Relaxed point defects in BaTi6O13 (P-1)

Each is one defect in a periodic cell, named by the atoms that it adds and removes. Nearby atoms may have rearranged, and its site needn't be the most stable one. Unless it was free, the lattice is the bulk crystal's, which may come from another functional.

One Ti vacancy (Ba6O78Ti35, charge -3, atomic moments summing to 0.8 μB), loosely relaxed in r2SCAN:
119
Lattice="-4.865 1.95 9.3231 -6.4696 4.5914 -9.3515 -11.1079 -6.6415 -0.0006" pbc="T T T"
O -13.682 0.04 -8.187
Ba -15.834 -1.616 -8.145
Ti -12.449 -0.899 -7.14
Ti -8.516 2.614 -7.023
O -7.758 4.297 -5.991
O -11.938 0.409 -5.899
O -7.265 1.472 -5.852
O -14.118 -1.339 -5.752
O -5.106 3.427 -5.826
O -9.908 2.404 -5.695
O -16.839 -0.45 -5.626
O -9.331 -0.401 -5.603
Ti -10.626 0.791 -4.755
Ti -17.533 -2.092 -4.688
Ti -14.998 0.043 -4.729
Ti -10.983 3.736 -4.74
Ti -14.531 -2.864 -4.63
Ti -7.566 0.018 -4.624
O -15.726 -1.703 -3.752
O -11.506 2.124 -3.657
O -18.434 -0.782 -3.636
O -10.934 -0.766 -3.603
O -4.032 2.157 -3.641
O -16.337 1.069 -3.538
O -8.819 1.109 -3.51
O -6.695 3.082 -3.496
O -13.046 -2.607 -3.439
O -13.652 0.231 -3.393
O -6.182 0.276 -3.374
O -9.42 4.007 -3.433
Ti -11.929 -3.932 -2.596
Ti -8.376 2.681 -2.623
Ti -12.937 1.9 -2.358
Ti -5.444 1.929 -2.311
Ti -20.181 -1.098 -2.225
Ti -12.687 -1.048 -2.215
Ti -5.173 -1.031 -2.219
O -19.523 0.475 -1.397
O -12.064 0.518 -1.385
O -4.573 0.561 -1.364
O -10.743 -4.779 -1.287
O -11.475 -2.27 -1.319
O -14.605 1.759 -1.336
O -7.13 1.819 -1.292
O -7.861 4.343 -1.321
O -15.988 -3.318 -1.212
O -8.423 -3.302 -1.197
Ba -16.757 -0.527 -1.217
Ba -9.231 -0.538 -1.204
O -12.363 3.267 -1.214
O -13.227 -4.136 -1.102
O -14.057 -1.401 -1.056
O -6.532 -1.362 -1.087
O -17.049 2.435 -1.131
O -9.612 2.459 -1.104
O -10.439 5.212 -1.05
Ti -14.499 -3.106 -0.195
Ti -10.87 3.499 -0.2
Ti -7.008 -3.062 0.068
Ti -11.563 -3.601 0.199
Ti -15.449 2.975 0.156
Ti -7.92 2.975 0.183
O -12.025 -5.309 1.032
O -5.346 -2.512 0.952
O -15.892 1.279 1.007
O -8.4 1.304 1.026
O -12.851 -2.563 1.076
O -7.954 -1.764 1.081
O -9.222 4.031 1.07
O -10.093 -3.37 1.192
Ba -13.204 0.393 1.181
O -13.93 3.195 1.186
O -6.456 3.249 1.191
O -14.599 -4.438 1.3
O -15.304 -1.91 1.281
Ba -5.771 0.276 1.257
O -10.984 2.178 1.292
O -11.683 4.697 1.279
O -17.863 -0.648 1.367
O -10.426 -0.6 1.372
O -2.91 -0.59 1.371
Ti -9.801 0.909 2.174
Ti -2.292 0.991 2.191
Ti -17.037 -1.98 2.326
Ti -9.315 -2.034 2.299
Ti -14.123 -2.757 2.587
Ti -10.467 3.83 2.584
O -16.243 -0.373 3.344
O -8.753 -0.332 3.329
O -13.015 -4.097 3.409
O -9.394 2.507 3.421
O -15.739 -3.17 3.498
O -8.416 -3.17 3.481
O -13.586 -1.209 3.491
O -18.418 -2.241 3.633
O -10.959 -2.219 3.627
O -6.066 -1.052 3.596
O -11.485 0.664 3.589
O -3.988 0.71 3.611
O -6.717 1.613 3.726
Ti -11.539 -3.818 4.605
Ti -11.867 -0.894 4.627
Ti -7.355 -0.154 4.593
Ti -14.907 -0.093 4.617
Ti -7.935 2.727 4.641
Ti -4.902 2.008 4.701
O -13.076 0.297 5.577
O -5.59 0.375 5.644
O -12.506 -2.504 5.67
O -8.313 1.249 5.72
O -17.331 -3.516 5.809
O -15.15 -1.562 5.84
O -7.689 -1.556 5.832
O -10.423 -0.619 5.866
O -14.677 -4.383 5.968
Ti -9.384 -1.973 6.75
Ti -13.862 -2.68 7.046
O -8.825 -0.288 7.965
Ba -6.634 1.488 8.094
